Relaxed structures: Pm-3m RuAl(110) on Fm-3m K2S(111)

11 cells of RuAl(110) on 6 of K2S(111), with [2-21] along [1-21]; the film is strained by +4.3% and −2.1% in the plane and −0.3% along its normal. The learned potential PET-MAD placed the film on the substrate, for up to three pairs of terminations. DFT then relaxed up to 6 Å on each side of the interface, with the rest of the substrate held and the rest of the film rigid, and the same atoms of each slab alone.

The interface (66 Al, 60 K, 66 Ru and 30 S atoms), relaxed in r2SCAN+rVV10:
222
Lattice="0 9.0208 0 -15.6245 0 0 0 0 46.08" pbc="T T F"
K -13.017 1.509 6.751
K -7.809 1.509 6.751
K -2.6 1.509 6.751
K -15.621 6.019 6.751
K -10.413 6.019 6.751
K -5.205 6.019 6.751
S -15.618 3.012 7.803
S -10.41 3.012 7.803
S -5.202 3.012 7.803
S -13.014 7.523 7.803
S -7.806 7.523 7.803
S -2.598 7.523 7.803
K -15.614 0.009 8.884
K -10.406 0.009 8.884
K -5.197 0.009 8.884
K -13.01 4.52 8.884
K -7.802 4.52 8.884
K -2.593 4.52 8.884
K -10.421 3.005 11.004
K -5.213 3.005 11.004
K -0.004 3.005 11.004
K -13.025 7.516 11.004
K -7.816 7.516 11.004
K -2.608 7.516 11.004
S -10.416 0 12.046
S -5.208 0 12.046
S 0 0 12.046
S -13.02 4.51 12.046
S -7.812 4.51 12.046
S -2.604 4.51 12.046
K -13.02 1.503 13.109
K -7.812 1.503 13.109
K -2.604 1.503 13.109
K -10.416 6.014 13.109
K -5.208 6.014 13.109
K 0 6.014 13.109
K -10.416 0 15.235
K -5.208 0 15.235
K 0 0 15.235
K -13.02 4.51 15.235
K -7.812 4.51 15.235
K -2.604 4.51 15.235
S -13.02 1.503 16.298
S -7.812 1.503 16.298
S -2.604 1.503 16.298
S -10.416 6.014 16.298
S -5.208 6.014 16.298
S 0 6.014 16.298
K -10.416 3.007 17.361
K -5.208 3.007 17.361
K 0 3.007 17.361
K -13.02 7.517 17.361
K -7.812 7.517 17.361
K -2.604 7.517 17.361
K -13.02 1.503 19.488
K -7.812 1.503 19.488
K -2.604 1.503 19.488
K -10.416 6.014 19.488
K -5.208 6.014 19.488
K 0 6.014 19.488
S -10.416 3.007 20.551
S -5.208 3.007 20.551
S 0 3.007 20.551
S -13.02 7.517 20.551
S -7.812 7.517 20.551
S -2.604 7.517 20.551
K -7.814 4.503 21.379
K -15.622 0.017 21.569
K -13.045 4.518 21.569
K -2.582 4.512 21.57
K -10.432 9.017 21.567
K -5.196 9.017 21.564
K -13.054 7.549 23.705
K -2.562 7.548 23.706
K -15.617 3.025 23.753
K -10.492 2.984 23.861
K -5.166 2.99 23.867
K -7.824 7.484 23.852
S -5.248 0.006 24.647
S -15.62 0.023 24.674
S -13.015 4.527 24.658
S -2.622 4.516 24.66
S -10.393 9.018 24.654
K -2.554 1.509 25.784
K -15.623 6.061 25.796
K -7.844 1.255 25.94
K -13.066 1.506 25.861
K -4.904 6.189 25.905
K -10.744 6.172 25.971
S -7.821 4.598 26.204
Ru -8.03 4.734 28.485
Ru -9.493 0.644 28.922
Ru -15.135 2.269 28.922
Al -10.168 3.1 28.923
Ru -2.352 3.082 28.906
Al -13.005 3.912 28.919
Ru -5.202 3.928 28.914
Ru -13.702 6.366 28.912
Al -8.726 7.21 28.95
Ru -0.957 7.185 28.933
Ru -3.796 8.01 28.924
Al -14.437 8.818 28.939
Ru -6.584 8.847 28.925
Al -1.645 0.626 28.986
Ru -12.282 1.449 28.966
Al -4.472 1.474 28.962
Al -7.332 2.284 29.013
Al -0.221 4.728 28.984
Ru -10.858 5.559 28.972
Al -3.062 5.55 28.953
Al -5.922 6.38 29.016
Al -11.612 8.002 28.968
Al -8.039 0.234 30.99
Ru -0.22 0.221 31.027
Al -10.873 1.04 31.025
Ru -3.066 1.049 31.034
Al -13.725 1.867 31.012
Ru -5.899 1.88 31.025
Ru -8.762 2.702 31.001
Al -0.937 2.685 30.992
Ru -11.584 3.508 31.007
Al -3.778 3.509 30.981
Ru -14.423 4.317 31.024
Al -6.644 4.33 30.952
Al -9.426 5.151 30.984
Ru -1.645 5.15 31.03
Al -12.31 5.964 31.008
Ru -4.489 5.958 31.026
Al -15.134 6.779 30.99
Ru -7.341 6.783 31.012
Ru -10.17 7.594 31.016
Al -2.367 7.605 31.004
Ru -13.016 8.429 31.03
Al -5.197 8.429 31.014
Ru -9.454 0.636 33.092
Al -1.645 0.635 33.103
Ru -12.305 1.455 33.094
Al -4.492 1.457 33.106
Ru -15.146 2.278 33.09
Al -7.333 2.276 33.093
Al -10.172 3.094 33.098
Ru -2.36 3.098 33.082
Al -13.004 3.917 33.097
Ru -5.205 3.921 33.077
Ru -8.035 4.734 33.077
Al -0.223 4.737 33.099
Ru -10.875 5.551 33.084
Al -3.069 5.557 33.103
Ru -13.721 6.378 33.088
Al -5.91 6.38 33.098
Al -8.752 7.195 33.101
Ru -0.932 7.197 33.086
Al -11.584 8.016 33.098
Ru -3.773 8.02 33.093
Al -14.431 8.84 33.106
Ru -6.623 8.838 33.088
Al -8.039 0.227 35.178
Ru -0.226 0.228 35.194
Al -10.88 1.047 35.178
Ru -3.067 1.048 35.194
Al -13.72 1.867 35.178
Ru -5.908 1.868 35.194
Ru -8.749 2.688 35.194
Al -0.937 2.687 35.178
Ru -11.589 3.508 35.194
Al -3.777 3.508 35.178
Ru -14.43 4.328 35.194
Al -6.618 4.328 35.178
Al -9.459 5.148 35.178
Ru -1.647 5.148 35.194
Al -12.3 5.968 35.178
Ru -4.487 5.968 35.194
Al -15.141 6.788 35.178
Ru -7.328 6.788 35.194
Ru -10.169 7.608 35.194
Al -2.357 7.608 35.178
Ru -13.01 8.428 35.194
Al -5.198 8.428 35.178
Ru -9.459 0.633 37.255
Al -1.649 0.633 37.282
Ru -12.3 1.454 37.255
Al -4.49 1.453 37.282
Ru -15.141 2.274 37.255
Al -7.33 2.273 37.282
Al -10.171 3.093 37.282
Ru -2.357 3.094 37.255
Al -13.012 3.913 37.282
Ru -5.198 3.914 37.255
Ru -8.039 4.734 37.255
Al -0.228 4.733 37.282
Ru -10.88 5.554 37.255
Al -3.069 5.553 37.282
Ru -13.72 6.374 37.255
Al -5.91 6.373 37.282
Al -8.751 7.193 37.282
Ru -0.937 7.194 37.255
Al -11.592 8.014 37.282
Ru -3.778 8.014 37.255
Al -14.433 8.834 37.282
Ru -6.619 8.834 37.255
Al -8.04 0.223 39.324
Ru -0.226 0.223 39.335
Al -10.881 1.043 39.324
Ru -3.067 1.043 39.335
Al -13.721 1.863 39.324
Ru -5.907 1.863 39.335
Ru -8.748 2.683 39.335
Al -0.938 2.683 39.324
Ru -11.589 3.503 39.335
Al -3.779 3.503 39.324
Ru -14.43 4.323 39.335
Al -6.619 4.323 39.324
Al -9.46 5.143 39.324
Ru -1.646 5.143 39.335
Al -12.301 5.963 39.324
Ru -4.487 5.963 39.335
Al -15.142 6.784 39.324
Ru -7.328 6.784 39.335
Ru -10.169 7.604 39.335
Al -2.358 7.604 39.324
Ru -13.009 8.424 39.335
Al -5.199 8.424 39.324

The strained slab of Pm-3m RuAl(110) alone (66 Al and 66 Ru atoms), relaxed in r2SCAN+rVV10:
132
Lattice="0 9.0208 0 -15.6245 0 0 0 0 24" pbc="T T F"
Ru -9.466 0.646 6.782
Al -1.652 0.646 6.806
Ru -12.304 1.466 6.782
Al -4.493 1.466 6.806
Ru -15.146 2.286 6.781
Al -7.335 2.285 6.806
Al -10.173 3.107 6.806
Ru -2.362 3.106 6.782
Al -13.015 3.926 6.806
Ru -5.204 3.926 6.782
Ru -8.043 4.746 6.782
Al -0.232 4.746 6.806
Ru -10.884 5.566 6.781
Al -3.072 5.566 6.806
Ru -13.726 6.386 6.782
Al -5.913 6.387 6.806
Al -8.754 7.207 6.806
Ru -0.941 7.206 6.782
Al -11.596 8.025 6.806
Ru -3.782 8.026 6.782
Al -14.435 8.847 6.806
Ru -6.623 8.846 6.781
Al -8.044 0.234 8.858
Ru -0.232 0.234 8.876
Al -10.885 1.054 8.859
Ru -3.073 1.054 8.876
Al -13.726 1.874 8.858
Ru -5.914 1.874 8.876
Ru -8.755 2.694 8.877
Al -0.942 2.694 8.858
Ru -11.595 3.514 8.876
Al -3.783 3.514 8.858
Ru -14.436 4.335 8.876
Al -6.624 4.334 8.858
Al -9.465 5.154 8.858
Ru -1.653 5.154 8.877
Al -12.306 5.974 8.858
Ru -4.493 5.975 8.877
Al -15.146 6.795 8.858
Ru -7.334 6.795 8.876
Ru -10.175 7.615 8.876
Al -2.363 7.615 8.858
Ru -13.016 8.435 8.877
Al -5.204 8.435 8.858
Ru -9.464 0.645 10.946
Ru -12.305 1.466 10.946
Ru -15.146 2.286 10.946
Ru -2.362 3.106 10.946
Ru -5.203 3.926 10.947
Ru -8.044 4.746 10.946
Ru -10.885 5.566 10.946
Ru -13.725 6.386 10.946
Ru -0.942 7.206 10.946
Ru -3.783 8.026 10.946
Ru -6.624 8.846 10.946
Al -1.652 0.646 10.957
Al -4.493 1.466 10.957
Al -7.333 2.286 10.957
Al -10.175 3.106 10.957
Al -13.015 3.926 10.957
Al -0.232 4.746 10.957
Al -3.072 5.566 10.957
Al -5.913 6.386 10.957
Al -8.754 7.206 10.957
Al -11.595 8.027 10.957
Al -14.436 8.846 10.957
Al -8.044 0.237 13.036
Al -10.884 1.057 13.036
Al -13.725 1.877 13.036
Al -0.942 2.697 13.036
Al -3.783 3.517 13.036
Al -6.623 4.337 13.036
Al -9.464 5.157 13.036
Al -12.305 5.977 13.036
Al -15.146 6.797 13.036
Al -2.362 7.617 13.036
Al -5.203 8.437 13.036
Ru -0.231 0.237 13.052
Ru -3.072 1.057 13.052
Ru -5.913 1.877 13.052
Ru -8.754 2.697 13.052
Ru -11.594 3.517 13.052
Ru -14.435 4.338 13.052
Ru -1.652 5.157 13.052
Ru -4.492 5.978 13.052
Ru -7.333 6.798 13.052
Ru -10.174 7.618 13.052
Ru -13.015 8.438 13.052
Ru -9.464 0.643 15.113
Al -1.654 0.642 15.14
Ru -12.305 1.463 15.113
Al -4.495 1.462 15.14
Ru -15.146 2.283 15.113
Al -7.335 2.283 15.14
Al -10.176 3.103 15.14
Ru -2.362 3.103 15.113
Al -13.017 3.923 15.14
Ru -5.203 3.923 15.113
Ru -8.044 4.743 15.113
Al -0.233 4.743 15.14
Ru -10.885 5.563 15.113
Al -3.074 5.563 15.14
Ru -13.726 6.383 15.113
Al -5.915 6.383 15.14
Al -8.756 7.203 15.14
Ru -0.942 7.203 15.113
Al -11.597 8.023 15.14
Ru -3.783 8.024 15.113
Al -14.438 8.843 15.14
Ru -6.624 8.844 15.113
Al -8.045 0.232 17.182
Ru -0.231 0.232 17.194
Al -10.886 1.052 17.182
Ru -3.071 1.052 17.194
Al -13.726 1.872 17.182
Ru -5.912 1.872 17.194
Ru -8.753 2.692 17.194
Al -0.943 2.693 17.182
Ru -11.594 3.513 17.194
Al -3.784 3.513 17.182
Ru -14.435 4.333 17.194
Al -6.624 4.333 17.182
Al -9.465 5.153 17.182
Ru -1.651 5.153 17.194
Al -12.306 5.973 17.182
Ru -4.492 5.973 17.194
Al -15.147 6.793 17.182
Ru -7.333 6.793 17.194
Ru -10.174 7.613 17.194
Al -2.363 7.613 17.182
Ru -13.014 8.433 17.194
Al -5.204 8.433 17.182
